Relaxed point defects in Ag2CdSiS4 (P21)

Each is one defect in a periodic cell, named by the atoms that it adds and removes. Nearby atoms may have rearranged, and its site needn't be the most stable one. Unless it was free, the lattice is the bulk crystal's, which may come from another functional.

Cd in place of one S atom (Ag12Cd7S23Si6, charge -1, atomic moments summing to 0.6 μB), loosely relaxed in r2SCAN:
48
Lattice="6.803 -6.5796 -0.0002 -0.028 -6.5796 7.9861 -6.7749 -6.5796 -7.9859" pbc="T T T"
S -0.789 -10.716 -5.953
S -5.427 -7.707 -5.918
Ag -0.957 -13.281 -5.657
S 2.215 -10.69 -4.374
S -4.578 -10.589 -4.343
Ag -2.178 -9.73 -4.031
S -2.181 -7.243 -3.811
Ag -4.695 -6.63 -3.675
S -2.236 -13.943 -3.591
Ag -5.811 -9.594 -2.4
Ag 1.117 -9.99 -2.185
S 0.913 -7.407 -2.063
Si -1.136 -6.674 -2.077
S -1.237 -11.037 -2.034
Si -1.158 -13.178 -1.942
S -1.034 -4.579 -1.848
S 0.818 -13.787 -1.672
Cd 3.917 -9.445 -1.06
S -2.068 -7.463 -0.342
S -2.233 -13.751 -0.121
Cd -4.707 -13.079 -0.002
Cd -2.175 -9.973 0.031
S 4.626 -7.175 0.002
Cd 2.16 -6.405 -0.05
Cd -2.071 -16.286 0.096
S -4.676 -10.548 0.102
S 2.246 -3.874 0.141
S 2.102 -10.759 0.291
Cd 3.197 -12.886 1.49
S 1.028 -14.415 1.679
S -0.816 -3.836 1.716
Ag -0.83 -6.339 1.762
Si 1.16 -16.5 1.94
Si 1.186 -3.247 1.944
Si 1.225 -9.818 2.021
S 1.281 -7.689 1.992
Ag -1.036 -12.995 2.114
S -0.824 -10.461 2.134
Ag 1.468 -12.935 3.765
S 2.221 -10.499 3.763
Ag 4.798 -9.861 3.848
Cd 4.333 -13.731 3.906
Ag 2.17 -6.463 4.107
Ag -2.257 -9.952 4.193
Ag 1.043 -9.745 5.861
S 0.693 -7.253 6.033
Si 5.48 -13.056 6.107
S 5.588 -10.91 6.064

Cd in place of one S atom (Ag12Cd7S23Si6, charge -3, atomic moments summing to 0.4 μB), loosely relaxed in r2SCAN:
48
Lattice="6.803 -6.5796 -0.0002 -0.028 -6.5796 7.9861 -6.7749 -6.5796 -7.9859" pbc="T T T"
S -0.812 -10.754 -5.952
S -5.404 -7.755 -5.913
Ag -0.964 -13.352 -5.654
S 2.248 -10.816 -4.456
S -4.59 -10.628 -4.347
Ag -2.204 -9.738 -4.049
S -2.209 -7.261 -3.837
Ag -4.709 -6.685 -3.654
S -2.217 -13.972 -3.569
Ag -5.633 -9.46 -2.365
Ag 1.097 -10.137 -2.237
S -1.29 -11.034 -2.021
S 0.717 -7.531 -1.99
Si -1.278 -6.712 -2.01
Si -1.18 -13.172 -1.918
S -1.194 -4.647 -1.763
S 0.816 -13.692 -1.606
Cd 3.74 -9.131 -1.55
S -2.396 -7.471 -0.389
Cd 2.243 -6.426 -0.258
S -2.194 -13.759 -0.074
Cd -4.679 -13.127 0.012
S 4.716 -7.04 -0.007
Cd -2.107 -16.318 0.098
S -4.698 -10.591 0.078
Cd -2.21 -9.918 0.053
S 2.198 -3.87 0.083
S 2.335 -10.672 0.344
S 1.107 -14.482 1.721
Cd 3.272 -12.761 1.714
S -0.8 -3.877 1.706
Si 1.15 -16.553 1.937
S 1.357 -7.643 1.854
Si 1.181 -3.293 1.927
S -0.717 -10.535 1.991
Si 1.306 -9.77 1.959
Ag -0.816 -6.431 2.065
Ag -0.876 -13.04 2.179
S 2.138 -10.347 3.816
Ag 4.711 -9.948 3.801
Ag 1.636 -12.93 3.997
Ag -2.066 -9.957 4.034
Ag 2.156 -6.537 4.043
Cd 4.283 -13.824 4.126
Ag 0.734 -9.694 5.852
S 0.736 -7.185 6.041
Si 5.519 -12.895 6.084
S 5.724 -10.749 6.061

Cd in place of one Ag atom (Ag11Cd7S24Si6, charge +1), loosely relaxed in r2SCAN:
48
Lattice="6.803 -6.5796 -0.0002 -0.028 -6.5796 7.9861 -6.7749 -6.5796 -7.9859" pbc="T T T"
S -0.741 -10.622 -5.98
S -5.537 -7.698 -6.048
Ag -1.048 -13.157 -5.784
S 2.301 -10.582 -4.333
S -4.491 -10.537 -4.338
Ag -2.088 -9.735 -4.014
Cd -4.67 -6.494 -3.973
S -2.249 -13.823 -3.671
S -2.254 -7.261 -3.67
Ag -5.785 -9.89 -2.292
Ag 1.027 -9.839 -2.262
S 0.796 -13.897 -1.97
Si -1.241 -13.13 -1.969
S -1.22 -11.012 -1.974
S 0.738 -7.315 -2.015
S -1.272 -4.433 -1.955
Si -1.246 -6.545 -1.929
S -2.151 -13.82 -0.129
Cd -4.627 -13.072 -0.124
S -2.167 -7.234 -0.101
S 4.61 -7.225 -0.124
Cd 2.128 -6.49 -0.066
Cd -2.164 -16.402 0.043
Cd 2.175 -13.065 0.035
S -4.624 -10.511 0.104
S 2.16 -10.507 0.103
Cd -2.124 -9.803 0.061
Cd 4.646 -9.789 0.074
S 2.145 -3.911 0.101
Si 1.219 -16.453 1.932
S 1.25 -14.335 2.007
S -0.767 -10.608 2.02
Si 1.231 -9.839 1.951
S 1.24 -7.716 1.957
S -0.763 -4.006 2.025
Si 1.237 -3.28 1.96
Ag -0.994 -13.138 2.228
Ag -0.998 -6.544 2.306
S 2.279 -10.541 3.634
Ag 2.086 -12.982 4.041
Ag -2.086 -9.693 3.987
Ag 4.675 -9.71 3.994
Ag 2.086 -6.434 4.015
S 4.49 -13.829 4.334
Ag 0.956 -9.875 5.655
Si 5.537 -13.143 6.026
S 5.543 -11.018 6.017
S 0.726 -7.34 5.976

Cd in place of one Si atom (Ag12Cd7S24Si5, charge -2), relaxed in r2SCAN:
48
Lattice="6.803 -6.5796 -0.0002 -0.028 -6.5796 7.9861 -6.7749 -6.5796 -7.9859" pbc="T T T"
S -5.581 -7.773 -6.064
S -0.747 -10.634 -5.973
Ag -0.959 -13.139 -5.662
S 2.31 -10.592 -4.409
S -4.557 -10.589 -4.344
Ag -2.116 -9.771 -3.983
S -2.489 -7.371 -3.998
Ag -4.787 -6.452 -3.978
S -2.269 -13.828 -3.653
Ag 1.048 -9.963 -2.3
Ag -5.769 -9.79 -2.301
S 1.115 -7.492 -2.062
S 0.75 -13.859 -1.954
Cd -1.219 -6.611 -2.034
S -1.238 -4.122 -1.99
Si -1.25 -13.13 -1.949
S -1.264 -11.013 -1.925
S -2.201 -13.83 -0.144
S 4.717 -7.128 -0.057
Cd 2.195 -6.547 -0.114
Cd -4.643 -13.05 0.004
Cd 2.178 -13.117 0.031
Cd 4.662 -9.706 0.016
Cd -2.186 -16.391 0.104
S -4.671 -10.503 0.091
S 2.19 -10.544 0.143
Cd -2.163 -9.788 0.14
S 2.159 -3.961 0.119
S -2.279 -7.324 0.176
Si 1.207 -16.427 1.948
Si 1.2 -3.307 1.942
S 1.147 -14.319 1.999
S -0.731 -10.618 2.048
Si 1.257 -9.861 1.953
S 1.292 -7.739 1.952
S -0.796 -4.036 1.996
Ag -1.099 -13.127 2.194
Ag -0.987 -6.584 2.235
S 2.314 -10.53 3.651
Ag 2.138 -12.984 3.966
Ag 4.717 -9.712 3.974
Ag -2.185 -9.617 3.955
Ag 2.068 -6.457 3.989
S 4.593 -13.726 4.352
Ag 0.991 -9.801 5.635
S 0.792 -7.244 6.018
Si 5.593 -13.081 6.062
S 5.562 -10.948 6.056

Cd in place of one Si atom (Ag12Cd7S24Si5, charge -1, atomic moments summing to 0.8 μB), loosely relaxed in r2SCAN:
48
Lattice="6.803 -6.5796 -0.0002 -0.028 -6.5796 7.9861 -6.7749 -6.5796 -7.9859" pbc="T T T"
S -5.555 -7.778 -6.059
S -0.759 -10.611 -5.935
Ag -0.929 -13.125 -5.697
S -4.608 -10.618 -4.315
S 2.295 -10.575 -4.344
Ag -2.241 -9.774 -3.99
S -2.463 -7.353 -4.043
Ag -4.771 -6.438 -4.026
S -2.242 -13.825 -3.683
Ag -5.815 -9.791 -2.27
Ag 1.061 -9.901 -2.229
S 1.059 -7.439 -2.094
S 0.79 -13.851 -1.969
Si -1.223 -13.123 -1.983
S -1.239 -11.002 -1.966
Cd -1.289 -6.549 -2.022
S -1.193 -4.079 -2.001
S -2.179 -13.827 -0.178
Cd 2.174 -6.552 -0.11
Cd -4.627 -13.049 -0.007
Cd 4.664 -9.709 0.019
S 4.694 -7.134 -0.043
Cd -2.175 -16.393 0.106
Cd 2.17 -13.121 0.052
S -4.673 -10.499 0.124
S 2.195 -10.546 0.138
Cd -2.155 -9.787 0.094
S 2.164 -3.967 0.132
S -2.278 -7.32 0.184
Si 1.249 -9.865 1.947
Si 1.192 -3.321 1.948
Si 1.202 -16.433 1.976
S 1.157 -14.311 2.045
S -0.74 -10.635 2.01
S 1.264 -7.745 1.95
S -0.805 -4.042 1.99
Ag -1.074 -13.152 2.14
Ag -1.005 -6.587 2.264
S 2.3 -10.549 3.644
Ag -2.177 -9.679 3.913
Ag 2.241 -13.009 4.005
Ag 4.7 -9.707 3.956
Ag 2.088 -6.497 3.987
S 4.603 -13.79 4.368
Ag 1.068 -9.789 5.676
S 5.524 -10.962 6.043
S 0.785 -7.24 6.024
Si 5.585 -13.087 6.085

Si in place of one S atom (Ag12Cd6S23Si7, charge -2), relaxed in r2SCAN:
48
Lattice="6.803 -6.5796 -0.0002 -0.028 -6.5796 7.9861 -6.7749 -6.5796 -7.9859" pbc="T T T"
S -0.709 -10.531 -5.881
S -5.425 -7.708 -5.923
Ag -1.031 -13.152 -5.781
S -4.456 -10.599 -4.412
S 2.34 -10.49 -4.29
Ag -2.112 -9.7 -3.929
Ag -4.762 -6.335 -3.851
S -2.342 -7.241 -3.68
S -2.214 -13.828 -3.633
Ag -5.73 -9.848 -2.409
Ag 1.048 -9.902 -2.185
S 0.69 -7.365 -2.018
Si -1.277 -6.586 -1.988
S 0.756 -13.924 -1.927
Si -1.258 -13.183 -1.892
S -1.244 -11.049 -1.911
S -1.295 -4.481 -1.921
Cd 2.321 -6.555 -0.212
S -2.217 -13.9 -0.097
Cd -4.745 -13.159 -0.071
S -2.198 -7.287 -0.143
Cd 2.157 -13.107 0.001
Cd 4.663 -9.559 0.011
S 2.095 -3.845 0.046
Cd -2.172 -16.595 0.057
S 2.153 -10.594 0.147
Cd -2.172 -9.843 0.108
Si 4.707 -7.085 0.083
S -4.657 -10.531 0.162
S 1.118 -7.783 1.822
Si 1.184 -9.88 1.943
Si 1.241 -3.248 1.919
Si 1.251 -16.39 2.007
S 1.28 -14.267 2.044
S -0.737 -4.026 1.969
S -0.81 -10.669 2.063
Ag -1.068 -13.23 2.203
Ag -1.03 -6.523 2.225
S 2.226 -10.514 3.664
Ag 2.164 -6.509 3.734
Ag 4.673 -9.71 3.881
Ag -2.041 -9.633 4.064
Ag 2.139 -12.972 4.154
S 4.56 -13.757 4.295
Ag 0.857 -9.753 5.679
S 0.833 -7.198 5.813
S 5.606 -10.92 5.929
Si 5.57 -13.092 6.077

Si in place of one S atom (Ag12Cd6S23Si7, charge -1, atomic moments summing to 0.5 μB), relaxed in r2SCAN:
48
Lattice="6.803 -6.5796 -0.0002 -0.028 -6.5796 7.9861 -6.7749 -6.5796 -7.9859" pbc="T T T"
S -0.746 -10.591 -5.965
S -5.589 -7.691 -5.994
Ag -1.098 -13.154 -5.796
S -4.426 -10.529 -4.409
S 2.292 -10.53 -4.298
Ag -2.04 -9.695 -3.961
Ag -4.693 -6.412 -3.962
S -2.28 -7.248 -3.657
S -2.242 -13.851 -3.628
Ag -5.724 -9.827 -2.396
Ag 1.061 -9.851 -2.174
S 0.775 -13.897 -1.976
Si -1.24 -6.567 -1.951
Si -1.231 -13.158 -1.926
S -1.226 -11.032 -1.938
S 0.747 -7.315 -1.944
S -1.302 -4.458 -1.915
S -2.18 -13.845 -0.1
Cd -4.684 -13.127 -0.083
S -2.203 -7.277 -0.131
Cd -2.186 -16.466 0.012
Cd 2.141 -13.102 -0.01
Si 4.65 -7.208 -0.007
Cd 2.271 -6.423 -0.049
S 2.083 -3.804 0.044
S 2.181 -10.57 0.147
S -4.645 -10.533 0.138
Cd -2.158 -9.834 0.089
Cd 4.73 -9.702 0.138
Si 1.203 -9.877 1.948
S 1.135 -7.77 1.885
Si 1.223 -3.251 1.935
Si 1.236 -16.434 1.979
S 1.255 -14.311 2.017
S -0.798 -10.649 2.048
S -0.714 -4.112 2.06
Ag -1.044 -13.199 2.227
Ag -1.089 -6.635 2.247
S 2.227 -10.542 3.667
Ag 2.179 -6.437 3.762
Ag 4.646 -9.738 3.929
Ag -2.085 -9.663 4.034
Ag 2.082 -13 4.101
S 4.512 -13.784 4.353
Ag 0.832 -9.74 5.629
S 0.853 -7.198 5.82
Si 5.613 -13.087 6.044
S 5.626 -10.929 5.964

Si in place of one Ag atom (Ag11Cd6S24Si7, charge +3), loosely relaxed in r2SCAN:
48
Lattice="6.803 -6.5796 -0.0002 -0.028 -6.5796 7.9861 -6.7749 -6.5796 -7.9859" pbc="T T T"
S -0.808 -10.632 -5.977
Ag -0.993 -13.17 -5.922
S -5.334 -7.558 -5.786
S 2.215 -10.962 -4.286
S -4.463 -10.662 -4.264
Ag -2.164 -9.64 -4.065
Si -4.603 -6.553 -3.992
S -2.226 -13.817 -3.819
S -2.522 -7.157 -3.73
Ag -5.727 -9.832 -2.268
S 1.041 -13.756 -2.223
Si -1.224 -13.058 -2.177
S -1.219 -10.959 -2.062
Ag 1.091 -9.858 -2.104
S 0.573 -7.343 -2.129
Si -1.371 -6.51 -1.885
S -1.343 -4.419 -1.902
S -1.974 -13.876 -0.314
Cd -4.497 -13.104 -0.15
Cd 2.012 -6.464 -0.151
S -2.179 -7.27 -0.07
S 4.53 -7.2 -0.119
Cd -2.18 -16.479 -0.03
S -4.596 -10.567 0.097
S 2.14 -10.584 0.147
Cd -2.074 -9.835 0.052
Cd 4.603 -9.759 0.14
Cd 2.198 -13.142 0.153
S 2.11 -3.82 0.162
Si 1.17 -16.606 1.885
Ag -0.762 -13.155 1.92
S 1.207 -7.732 1.901
Si 1.186 -9.856 1.966
S 1.365 -14.513 2.144
S -0.815 -10.654 2.059
S -0.75 -3.875 2.109
Si 1.287 -3.33 2.086
Ag -0.885 -6.412 2.485
S 2.252 -10.546 3.641
Ag -2.123 -9.727 4.027
Ag 2.131 -12.955 4.134
Ag 4.593 -9.726 4.117
Ag 2.017 -6.6 4.058
S 4.503 -13.866 4.358
Ag 0.891 -9.928 5.619
S 5.632 -11.046 6.003
Si 5.543 -13.172 6.063
S 0.722 -7.423 6.096

Si in place of one Ag atom (Ag11Cd6S24Si7, charge +2, atomic moments summing to 0.6 μB), loosely relaxed in r2SCAN:
48
Lattice="6.803 -6.5796 -0.0002 -0.028 -6.5796 7.9861 -6.7749 -6.5796 -7.9859" pbc="T T T"
S -0.766 -10.634 -5.994
Ag -0.973 -13.173 -5.832
S -5.311 -7.568 -5.763
S 2.271 -10.895 -4.405
S -4.472 -10.618 -4.238
Ag -2.107 -9.725 -4.022
Si -4.467 -6.562 -3.908
S -2.251 -7.219 -3.83
S -2.264 -13.8 -3.746
Ag 1.131 -9.927 -2.282
Ag -5.808 -9.842 -2.26
S 0.812 -13.862 -2.078
S 0.682 -7.378 -2.066
Si -1.266 -13.118 -2.044
S -1.193 -11.002 -1.999
Si -1.281 -6.556 -1.958
S -1.297 -4.45 -1.947
S -2.136 -13.857 -0.2
S -2.193 -7.255 -0.156
Cd -4.605 -13.081 -0.098
S 4.565 -7.236 -0.095
Cd 2.067 -6.457 -0.104
Cd -2.182 -16.444 0.008
Cd 2.146 -13.134 0.034
Cd -2.092 -9.809 0.039
S 2.139 -10.56 0.108
S -4.607 -10.535 0.061
Cd 4.62 -9.816 0.101
S 2.113 -3.828 0.178
Si 1.201 -16.531 1.864
Si 1.197 -9.85 1.939
S 1.208 -7.723 1.919
Ag -0.884 -13.149 2.009
S -0.803 -10.617 2.036
S 1.329 -14.427 2.069
S -0.742 -3.867 2.104
Si 1.297 -3.276 2.095
Ag -0.878 -6.397 2.495
S 2.263 -10.557 3.611
Ag -2.167 -9.741 4.009
Ag 2.102 -12.969 4.098
Ag 4.596 -9.697 4.094
Ag 2.016 -6.544 4.057
S 4.49 -13.874 4.353
Ag 0.903 -9.902 5.585
S 5.557 -11.056 6.014
Si 5.518 -13.181 6.065
S 0.703 -7.405 6.074

Si in place of one Cd atom (Ag12Cd5S24Si7, charge +2), loosely relaxed in r2SCAN:
48
Lattice="6.803 -6.5796 -0.0002 -0.028 -6.5796 7.9861 -6.7749 -6.5796 -7.9859" pbc="T T T"
S -0.729 -10.409 -6.009
S -5.557 -7.745 -5.989
Ag -0.959 -12.982 -5.778
S 2.345 -10.418 -4.513
S -4.505 -10.635 -4.363
Ag -2.172 -9.701 -3.96
Ag -4.695 -6.32 -4.033
S -2.308 -7.202 -3.834
S -2.016 -13.833 -3.609
Ag 0.698 -9.675 -2.878
Ag -5.691 -9.781 -2.331
Si -1.439 -6.481 -2.077
S -1.37 -4.384 -2.013
S -1.221 -10.943 -1.895
S 0.985 -13.722 -1.794
Si -1.195 -13.051 -1.848
S 0.466 -7.415 -1.788
S -2.594 -7.167 -0.256
S -2.135 -13.805 -0.074
Cd -4.678 -13.179 -0.067
S 4.633 -7.273 -0.083
Cd 2.166 -6.492 -0.093
Cd -2.239 -16.405 -0.007
Si 2.115 -13.133 -0.033
S -4.625 -10.551 -0.035
Cd 4.668 -9.862 0.109
Cd -2.178 -9.789 0.141
S 2.101 -3.94 0.087
S 2.121 -10.945 0.16
S 1.479 -14.153 1.749
Si 1.272 -16.412 1.753
S 1.395 -7.939 1.872
Si 1.211 -10.048 2.04
Si 1.202 -3.298 1.965
S -0.824 -10.637 2.085
S -0.777 -4.119 2.058
Ag -0.879 -13.181 2.176
Ag -0.579 -6.605 2.693
S 2.288 -10.667 3.715
Ag -2.1 -9.544 3.959
Ag 2.228 -6.558 3.956
Ag 4.694 -9.749 4.052
S 4.435 -13.728 4.379
Ag 1.953 -13.023 4.465
Ag 0.923 -9.907 5.694
S 0.743 -7.361 5.928
Si 5.555 -13.146 6.069
S 5.638 -11.017 6.075

Si in place of one Cd atom (Ag12Cd5S24Si7, charge +1, atomic moments summing to 0.6 μB), relaxed in r2SCAN:
48
Lattice="6.803 -6.5796 -0.0002 -0.028 -6.5796 7.9861 -6.7749 -6.5796 -7.9859" pbc="T T T"
S -0.691 -10.48 -6.026
S -5.523 -7.71 -5.971
Ag -0.975 -13.058 -5.759
S 2.358 -10.51 -4.513
S -4.477 -10.574 -4.353
Ag -2.096 -9.693 -3.992
Ag -4.672 -6.409 -3.891
S -2.242 -7.204 -3.799
S -2.202 -13.801 -3.654
Ag 0.755 -9.741 -2.823
Ag -5.759 -9.88 -2.319
S 0.676 -7.359 -1.983
Si -1.315 -6.568 -2.02
S 0.821 -13.884 -1.886
Si -1.243 -13.116 -1.922
S -1.217 -11.001 -1.937
S -1.319 -4.454 -1.93
Si 2.201 -13.158 -0.165
S -2.317 -7.286 -0.201
S -2.159 -13.808 -0.098
S 4.61 -7.266 -0.052
Cd 2.136 -6.517 -0.075
Cd -2.211 -16.391 0.017
Cd -4.67 -13.139 -0.05
S -4.587 -10.552 -0.032
Cd 4.566 -9.872 0.114
Cd -2.09 -9.837 0.117
S 2.124 -3.94 0.117
S 2.11 -10.749 0.247
S 1.494 -14.199 1.701
Si 1.306 -16.428 1.768
S 1.212 -7.774 1.915
Si 1.215 -9.901 2.045
Si 1.22 -3.259 1.974
S -0.789 -10.633 2.099
S -0.778 -4.017 2.055
Ag -0.829 -13.186 2.176
Ag -0.772 -6.45 2.718
S 2.245 -10.512 3.767
Ag -2.081 -9.667 4.036
Ag 4.672 -9.693 4.038
Ag 2.07 -6.472 3.971
Ag 1.989 -12.963 4.067
S 4.413 -13.83 4.417
Ag 0.9 -9.863 5.79
S 5.555 -11.033 6.047
S 0.71 -7.329 5.982
Si 5.508 -13.161 6.09
